Relaxed surfaces of GaSbO4 (Cmmm)

Miller indices refer to the conventional cell with roughly a = 6.4 Å, b = 6.7 Å, c = 3.1 Å. A slab's termination, or an adsorbate's site, needn't be the most stable one. Unless it was free, the lattice is the bulk crystal's, which may come from another functional.

A (010) slab (5 Ga, 20 O and 5 Sb atoms), relaxed in r2SCAN+rVV10:
30
Lattice="3.0967 0 0 0 6.4252 0 0 0 30.2172" pbc="T T F"
O 0 0 7.242
Sb 1.548 0 8.442
O 1.548 2.009 8.473
O 1.548 4.416 8.473
Ga 0 3.213 8.684
O 0 0 9.81
O 0 3.213 10.594
Ga 0 0 11.785
O 1.548 1.256 11.837
O 1.548 5.169 11.837
Sb 1.548 3.213 11.879
O 0 3.213 13.136
O 0 0 13.822
Sb 1.548 0 15.109
O 1.548 1.968 15.109
Ga 0 3.213 15.109
O 1.548 4.457 15.109
O 0 0 16.396
O 0 3.213 17.082
Sb 1.548 3.213 18.338
Ga 0 0 18.433
O 1.548 1.256 18.381
O 1.548 5.169 18.381
O 0 3.213 19.623
O 0 0 20.407
Ga 0 3.213 21.533
O 1.548 2.009 21.745
O 1.548 4.416 21.745
Sb 1.548 0 21.775
O 0 0 22.975

A (010) slab (7 Ga, 28 O and 7 Sb atoms), relaxed in r2SCAN+rVV10 with the first 8 atoms held:
42
Lattice="3.0967 0 0 0 6.4252 0 0 0 36.8846" pbc="T T F"
O 0 0 16.41
O 0 3.213 17.141
Ga 0 0 18.442
O 1.548 1.238 18.442
Sb 1.548 3.213 18.442
O 1.548 5.188 18.442
O 0 3.213 19.744
O 0 0 20.475
O 0 0 7.273
Sb 1.548 0 8.472
O 1.548 2.009 8.509
O 1.548 4.416 8.509
Ga 0 3.213 8.724
O 0 0 9.839
O 0 3.213 10.634
Ga 0 0 11.81
O 1.548 1.256 11.869
Sb 1.548 3.213 11.92
O 1.548 5.169 11.869
O 0 3.213 13.178
O 0 0 13.844
Sb 1.548 0 15.126
O 1.548 1.967 15.147
O 1.548 4.458 15.147
Ga 0 3.213 15.163
O 1.548 1.967 21.738
Ga 0 3.213 21.722
O 1.548 4.458 21.738
Sb 1.548 0 21.758
O 0 0 23.041
O 0 3.213 23.707
O 1.548 1.256 25.016
Sb 1.548 3.213 24.964
O 1.548 5.169 25.016
Ga 0 0 25.075
O 0 3.213 26.251
O 0 0 27.045
Ga 0 3.213 28.16
Sb 1.548 0 28.412
O 1.548 2.009 28.376
O 1.548 4.416 28.376
O 0 0 29.611
